Relaxed structures: AlP/GaAs0.875P0.125 on GaP(001)

Each layer is strained to the substrate's lattice, and an alloy is one quasirandom cell.

A superlattice of the two layers (Al24As21Ga24P27), relaxed in r2SCAN:
96
Lattice="7.6863 0 0 0 7.6863 0 0 0 33.8344" pbc="T T T"
Al 3.855 0.001 0.682
Al 7.674 0.006 0.672
Al 3.844 3.843 0.698
Al 7.685 3.837 0.688
P 1.919 0.002 2.041
P 5.767 0.002 2.063
P 1.919 3.842 2.061
P 5.767 3.841 2.066
Al 1.921 1.918 3.429
Al 5.765 1.921 3.437
Al 1.92 5.769 3.425
Al 5.767 5.765 3.434
P 0.002 1.921 4.805
P 3.841 1.921 4.803
P 0.002 5.766 4.803
P 3.841 5.766 4.8
Al 0 0 6.177
Al 3.843 0 6.175
Al 0.001 3.844 6.175
Al 3.842 3.844 6.173
P 1.922 0 7.547
P 5.764 0 7.546
P 1.922 3.844 7.547
P 5.764 3.844 7.547
Al 1.922 1.922 8.918
Al 5.764 1.921 8.919
Al 1.922 5.765 8.918
Al 5.765 5.766 8.92
P 0.001 1.92 10.29
P 3.842 1.92 10.291
P 0.001 5.767 10.291
P 3.842 5.767 10.291
Al 0.004 0.001 11.667
Al 3.839 0 11.667
Al 0.001 3.843 11.659
Al 3.843 3.844 11.659
P 5.765 0 13.031
P 1.922 3.843 13.03
P 5.765 3.843 13.027
P 1.922 0 13.051
Al 1.922 1.933 14.415
Al 5.764 1.923 14.399
Al 1.919 5.754 14.413
Al 5.767 5.763 14.397
P 3.851 1.932 15.773
P 7.678 1.933 15.771
P 3.852 5.753 15.772
P 7.678 5.754 15.774
Ga 7.684 0.002 17.118
Ga 3.847 7.685 17.117
Ga 3.885 3.843 17.161
Ga 7.645 3.842 17.161
As 1.921 0.002 18.574
As 5.766 0.002 18.577
As 1.921 3.841 18.578
P 5.766 3.841 18.576
Ga 1.917 1.921 20.034
Ga 5.769 1.965 19.993
Ga 5.766 5.722 19.985
Ga 1.921 5.764 20.025
As 3.853 1.928 21.467
As 7.677 1.927 21.487
As 3.853 5.758 21.462
As 7.677 5.758 21.466
Ga 3.843 3.844 22.927
Ga 0 3.854 22.943
Ga 3.851 7.685 22.918
Ga 7.679 7.673 22.935
As 1.93 3.854 24.39
As 5.757 3.854 24.391
As 1.93 7.674 24.391
As 5.757 7.674 24.393
Ga 1.923 1.928 25.835
Ga 5.763 1.922 25.827
Ga 1.967 5.757 25.878
Ga 5.721 5.764 25.87
As 3.849 1.93 27.287
As 7.68 1.931 27.287
P 3.85 5.755 27.288
As 7.681 5.755 27.287
Ga 3.882 3.886 28.722
Ga 3.844 7.642 28.681
Ga 0 7.685 28.724
Ga 7.642 3.845 28.764
As 1.93 3.852 30.159
P 5.752 3.852 30.155
As 1.933 7.678 30.16
As 5.753 7.678 30.157
Ga 1.935 1.923 31.606
Ga 5.751 1.966 31.56
Ga 5.763 5.721 31.578
Ga 1.922 5.763 31.624
As 7.674 1.93 33.036
As 3.856 1.93 33.061
As 3.855 5.757 33.064
As 7.673 5.757 33.06
